Relaxed structures: amorphous Fe64B26Ni10

A learned potential made each cell by melting and quenching, and DFT then relaxed it at 0 K.

A cell of the glass, with its volume free (26 B, 64 Fe and 10 Ni atoms), relaxed in r2SCAN:
100
Lattice="9.9917 0 0 0 9.9917 0 0 0 9.9917" pbc="T T T"
Fe 8.121 9.196 0.03
Fe 2.558 8.77 0.235
B 4.869 0.237 0.412
Fe 5.037 8.105 0.467
Fe 2.746 1.047 0.625
B 8.889 4.944 0.64
Fe 6.348 2.024 0.748
Fe 4.268 3.936 0.698
Fe 1.233 4.724 0.791
Fe 7.141 7.095 0.969
Fe 9.493 7.053 0.958
Fe 3.182 6.23 1.278
Ni 0.852 2.214 1.408
B 1.367 7.583 1.377
Ni 8.562 0.828 1.577
Fe 6.646 4.565 1.584
B 5.329 6.157 1.581
Fe 0.489 9.545 1.61
Fe 8.741 3.212 1.701
B 3.953 9.494 1.81
Fe 6.238 9.649 2.136
Fe 4.556 1.48 2.152
Fe 2.807 3.45 2.381
B 5.29 3.28 2.617
Ni 8.739 5.556 2.65
Fe 4.703 7.715 2.725
Fe 1.227 6.154 2.863
B 0.274 7.923 2.891
Fe 2.418 8.41 2.899
Fe 2.25 0.927 2.979
Fe 7.157 2.007 3.009
Fe 8.263 8.62 2.951
Fe 0.486 3.961 3.142
Fe 4.619 5.135 3.249
Fe 6.72 6.665 3.332
B 3.106 6.544 3.438
Fe 9.73 1.638 3.618
B 8.459 3.495 3.752
Fe 4.135 9.685 4.011
B 1.931 2.775 4.136
B 6.088 8.662 4.133
Ni 0.52 9.45 4.221
Ni 6.381 3.787 4.337
Fe 4.019 2.563 4.366
Fe 6.069 0.872 4.619
Fe 2.432 4.841 4.569
B 0.383 5.499 4.574
B 6.022 5.66 4.974
Fe 4.384 7.187 5.005
Fe 9.361 7.38 4.961
Fe 8.413 5.071 5.135
Fe 1.779 7.365 5.108
Ni 8.25 9.85 5.234
Fe 1.978 1.15 5.373
Fe 0.374 3.309 5.389
Fe 8.021 2.422 5.602
Fe 6.966 7.371 5.63
B 4.094 0.925 5.661
B 9.819 1.109 5.699
Fe 4.478 4.671 5.766
Ni 3.213 9.158 6.243
Fe 5.686 9.229 6.324
B 2.887 5.851 6.439
Fe 5.415 2.334 6.483
Fe 0.856 5.544 6.532
B 7.032 0.867 6.628
Fe 2.646 3.377 6.679
Fe 0.664 9.438 6.696
Fe 6.644 4.739 6.782
B 0.205 7.461 6.974
Fe 8.465 6.405 7.192
B 4.41 0.655 7.342
Fe 8.931 3.981 7.333
Fe 4.593 6.723 7.331
Fe 0.767 2.043 7.387
Fe 8.343 8.725 7.377
Fe 2.169 7.527 7.709
Fe 8.734 1.026 7.754
B 1.008 4.05 7.988
Fe 4.597 3.997 8.096
Fe 2.394 0.467 8.176
Fe 7.019 2.659 8.195
Ni 6.521 7.639 8.428
Fe 4.305 8.949 8.448
Fe 6.38 0.261 8.603
Fe 2.638 5.276 8.622
Fe 0.08 5.818 8.871
Fe 0.294 8.435 9.009
Fe 4.51 1.81 9.063
B 8.398 7.266 9.119
Ni 7.558 5.332 9.163
Ni 2.228 2.926 9.276
B 3.508 7.124 9.3
Fe 9.692 3.235 9.419
Fe 0.345 0.803 9.53
Fe 5.175 5.85 9.508
B 6.061 3.885 9.57
B 8.227 1.681 9.757
B 1.72 6.836 9.772
B 7.704 3.503 9.99

A cell of the glass, with its volume free (26 B, 64 Fe and 10 Ni atoms), relaxed in r2SCAN:
100
Lattice="10.0195 0 0 0 10.0195 0 0 0 10.0195" pbc="T T T"
Fe 3.748 0.163 0.115
Fe 5.909 9.294 0.119
B 1.629 3.048 0.255
Fe 5.561 6.875 0.305
Fe 7.809 7.832 0.739
Fe 0.104 4.495 0.84
Ni 0.194 6.996 0.85
Fe 1.51 1.015 0.94
Ni 3.594 2.749 0.856
B 8.065 1.537 0.972
Fe 7.807 3.637 1.012
Fe 9.894 9.364 0.951
Fe 5.909 1.524 1.159
Ni 4.039 5.226 1.301
B 2.234 4.278 1.471
B 8.631 5.901 1.522
Fe 2.192 8.668 1.711
B 4.374 8.902 1.688
Fe 6.628 5.708 2.033
B 4.065 7.14 2.001
Ni 7.7 9.827 2.036
B 1.866 2.658 2.077
Fe 9.698 2.188 2.228
Fe 5.52 3.51 2.37
Fe 2.117 6.215 2.397
Fe 3.37 0.836 2.488
B 0.018 6.019 2.689
Fe 5.993 7.916 2.725
Fe 8.614 7.543 2.992
Fe 7.404 1.957 3.11
Fe 8.458 4.499 3.07
Fe 0.885 4.194 3.171
Fe 5.469 0.133 3.356
Fe 3.18 3.706 3.387
B 1.759 9.681 3.516
Ni 0.84 7.885 3.631
Fe 4.673 5.686 3.692
Fe 3.592 8.277 3.707
Fe 9.44 0.093 3.917
Fe 1.419 1.704 3.922
Fe 4.929 2.259 4.432
Fe 7.126 6.433 4.486
Fe 7.315 9.035 4.545
Fe 6.707 3.886 4.634
Fe 9.182 2.807 4.672
Ni 9.682 5.554 4.773
Fe 3.246 0.326 4.932
Fe 2.315 6.167 5.024
B 2.953 2.48 5.208
Fe 6.921 1.309 5.353
Fe 1.379 3.86 5.43
Fe 9.208 7.682 5.563
Fe 1.069 9.631 5.64
Ni 4.768 7.008 5.681
Fe 4.018 4.39 5.767
B 5.914 5.373 5.833
B 3.126 8.236 5.798
Fe 5.139 9.392 5.885
B 9.631 4.13 6.425
B 2.174 1.195 6.482
B 1.664 7.7 6.534
Fe 6.929 7.68 6.591
Fe 4.216 1.683 6.739
Fe 7.906 5.392 6.655
Fe 8.655 9.766 6.686
Fe 0.342 2.007 6.839
Fe 8.062 2.77 6.792
B 2.519 2.947 6.886
B 2.354 4.835 6.905
Fe 5.855 3.395 6.986
Fe 0.562 5.927 7.118
B 0.283 8.472 7.15
Fe 3.213 6.552 7.497
Fe 6.504 0.645 7.61
Fe 2.801 9.34 7.575
Fe 5.67 5.765 7.876
B 8.694 1.314 8.015
Fe 4.994 8.19 8.126
B 4.554 0.18 8.182
Fe 1.242 3.837 8.323
Fe 3.696 4.004 8.342
B 7.188 8.91 8.277
Fe 0.412 0.099 8.424
B 7.111 4.26 8.369
Ni 9.069 4.129 8.486
Fe 8.912 7.712 8.464
Fe 2.39 1.63 8.652
B 6.826 7.322 8.755
Fe 1.273 7.654 8.761
Fe 4.971 1.985 9.049
Ni 7.307 2.389 9.098
B 0.007 5.863 9.152
B 4.138 5.799 9.288
Ni 8.174 0.114 9.542
Fe 7.836 5.765 9.593
Fe 9.771 2.109 9.71
Fe 2.081 5.529 9.742
B 1.91 9.39 9.679
Fe 5.652 4.241 9.879
Fe 3.347 7.682 9.96

A cell of the glass, with its volume free (26 B, 64 Fe and 10 Ni atoms), relaxed in r2SCAN:
100
Lattice="10.0169 0 0 0 10.0169 0 0 0 10.0169" pbc="T T T"
B 8.933 8.013 0.036
Fe 7.756 4.637 0.218
B 5.792 5.214 0.267
B 5.675 8.536 0.434
Fe 2.334 0.424 0.608
Fe 6.02 3.095 0.654
Fe 0.048 4.333 0.742
B 9.033 6.295 0.705
Fe 7.049 6.868 0.654
Fe 4.533 6.806 0.804
Fe 5.264 0.66 0.925
Fe 3.961 4.473 0.913
B 2.361 5.869 0.886
Fe 2.057 7.936 1.008
Fe 7.474 9.449 0.951
Fe 9.992 9.631 0.98
Ni 0.075 1.968 1.084
B 7.043 1.311 1.701
B 4.297 2.53 1.691
Ni 2.323 2.767 1.729
Fe 4.023 8.869 2.042
Fe 8.156 3.023 2.238
B 2.15 4.682 2.159
Fe 8.796 7.888 2.158
Fe 6.122 5.037 2.436
Fe 0.814 6.284 2.494
B 2.022 9.604 2.503
Fe 8.48 5.513 2.586
Fe 3.376 6.277 2.826
Ni 0.389 3.662 2.879
Fe 6.103 7.522 2.853
Fe 3.646 1.05 3.012
Fe 5.902 2.437 2.967
Fe 8.493 0.627 3.076
Fe 0.89 1.174 3.189
B 2.331 8.042 3.187
Ni 5.995 9.984 3.334
Fe 4.02 3.89 3.432
Fe 0.397 8.89 3.654
B 9.446 7.061 4.008
B 7.738 4.079 4.051
B 5.064 5.974 4.06
Fe 1.858 4.659 4.263
Fe 8.01 8.596 4.297
Fe 4.142 7.985 4.378
Fe 2.387 2.435 4.62
Ni 7.304 2.114 4.811
Fe 9.597 2.624 4.761
Fe 9.67 5.22 4.781
Fe 2.564 9.707 4.828
Fe 7.489 6.18 4.918
Fe 1.619 7.1 4.856
B 6.077 8.577 4.85
Fe 5.843 4.276 4.992
Ni 4.939 1.614 5.085
B 6.798 0.109 5.236
Fe 3.513 5.672 5.432
Fe 8.895 0.272 5.718
Fe 5.501 6.883 5.955
Ni 1.058 1.221 6.097
Fe 9.487 7.733 6.123
B 3.248 1.316 6.175
Fe 3.879 3.509 6.227
Fe 8.093 3.904 6.223
B 1.442 8.476 6.432
Fe 4.863 9.499 6.408
B 6.043 2.954 6.512
Fe 0.975 3.99 6.462
B 8.977 5.736 6.673
Fe 3.285 7.697 6.902
Fe 7.133 8.428 6.856
Fe 7.006 1.123 7.079
B 0.333 9.632 7.118
Fe 1.117 6.266 7.265
Fe 9.241 2.136 7.434
B 4.404 5.814 7.35
Ni 4.688 1.68 7.548
B 2.879 4.858 7.476
Fe 6.788 5.485 7.453
Fe 2.583 9.973 7.572
Fe 2.297 2.511 7.799
Ni 7.048 3.242 8.321
Fe 9.36 4.535 8.356
Fe 8.559 6.825 8.409
Fe 8.718 9.546 8.44
Fe 5.496 7.233 8.539
Fe 4.73 4.106 8.572
Fe 1.096 8.428 8.678
Fe 5.991 9.819 8.766
Fe 0.62 0.876 8.869
Fe 3.044 6.427 8.97
B 5.906 1.8 9.132
B 0.228 2.881 9.149
B 7.24 8.272 9.182
Fe 2 4.301 9.329
Fe 3.791 8.886 9.363
Fe 3.773 2.11 9.706
Ni 0.684 6.386 9.75
Fe 8.065 1.643 9.83
B 1.699 2.314 9.898

A cell of the glass, with its volume free (26 B, 64 Fe and 10 Ni atoms), relaxed in r2SCAN:
100
Lattice="10.0039 0 0 0 10.0039 0 0 0 10.0039" pbc="T T T"
Fe 1.938 4.572 0.017
Fe 3.634 2.839 0.144
Fe 7.695 7.559 0.249
B 0.668 0.169 0.481
Ni 7.444 2.358 0.556
Fe 9.575 3.843 0.596
Fe 0.364 7.998 0.583
Fe 4.512 8.757 0.619
B 2.195 9.139 0.564
B 6.52 5.702 0.81
B 0.621 5.913 0.964
Ni 5.408 0.919 1.141
B 7.369 4.247 1.147
Fe 8.61 9.61 1.142
B 1.497 2.901 1.274
Ni 4.148 5.571 1.251
B 6.566 9.226 1.379
Fe 2.703 1.033 1.452
Fe 8.647 5.865 1.547
Fe 9.793 1.652 1.633
B 2.199 5.954 1.692
Fe 5.822 7.303 1.79
Ni 5.679 3.335 1.911
Fe 2.985 7.914 2.232
Fe 3.072 3.677 2.347
Fe 1.066 9.468 2.431
Fe 0.804 4.561 2.601
Fe 7.282 0.981 2.732
Fe 8.202 3.35 2.828
Fe 0.594 7.052 2.86
Fe 7.878 7.934 2.869
Fe 6.631 5.433 3.039
Fe 5.268 9.344 3.119
Fe 4.558 1.712 3.241
Fe 1.533 2.143 3.276
B 4.696 6.541 3.264
B 9.366 1.692 3.591
Ni 2.93 0.035 3.708
Fe 2.826 5.991 3.729
B 6.415 2.774 3.833
Fe 9.183 9.619 3.791
Fe 8.893 5.641 3.937
B 6.042 7.512 3.926
Fe 4.681 4.27 3.956
B 2.067 3.993 4.296
B 6.112 1.066 4.521
Fe 9.86 3.48 4.523
B 9.453 7.549 4.599
Fe 3.953 8.04 4.788
Fe 1.414 8.325 4.858
Fe 6.929 9.242 4.912
Fe 0.734 0.975 5.096
Fe 3.159 2.265 5.123
Fe 8.08 1.728 5.164
Fe 7.371 4.208 5.197
Fe 0.909 5.773 5.176
Fe 5.299 6.121 5.283
Fe 7.555 6.981 5.423
B 2.513 0.077 5.595
Fe 4.556 0.243 5.653
Ni 5.522 2.676 5.68
Fe 3.315 4.827 5.795
B 2.493 6.847 5.996
Fe 9.237 9.057 6.07
Fe 1.307 3.372 6.314
B 9.111 3.161 6.359
Fe 9.047 5.273 6.694
B 1.176 9.612 6.681
Fe 5.624 8.096 6.847
Fe 6.719 0.72 6.883
B 7.506 8.819 7.029
Fe 3.029 8.707 7.067
Fe 9.765 1.26 7.195
B 4.552 1.668 7.216
Fe 6.149 5.122 7.238
Ni 0.834 7.53 7.239
Fe 2.403 1.355 7.315
Fe 3.928 6.536 7.461
B 5.699 3.037 7.617
Fe 3.793 3.644 7.746
Fe 1.825 5.359 7.7
B 4.83 9.961 7.699
Fe 7.67 2.968 7.782
Fe 7.699 6.999 7.865
B 1.952 3.223 8.298
Fe 9.939 3.665 8.283
B 4.427 8.392 8.578
Ni 8.965 8.873 8.557
Ni 1.256 9.497 8.709
Fe 5.694 1.606 9.015
Fe 9.894 6.185 9.038
Fe 6.426 9.222 9.073
Fe 3.516 0.346 9.249
Fe 7.814 5.01 9.184
B 3.832 5.221 9.184
Fe 8.758 1.126 9.254
Fe 5.479 6.628 9.263
Ni 1.166 1.933 9.552
Fe 5.689 4.054 9.557
Fe 2.655 7.181 9.566
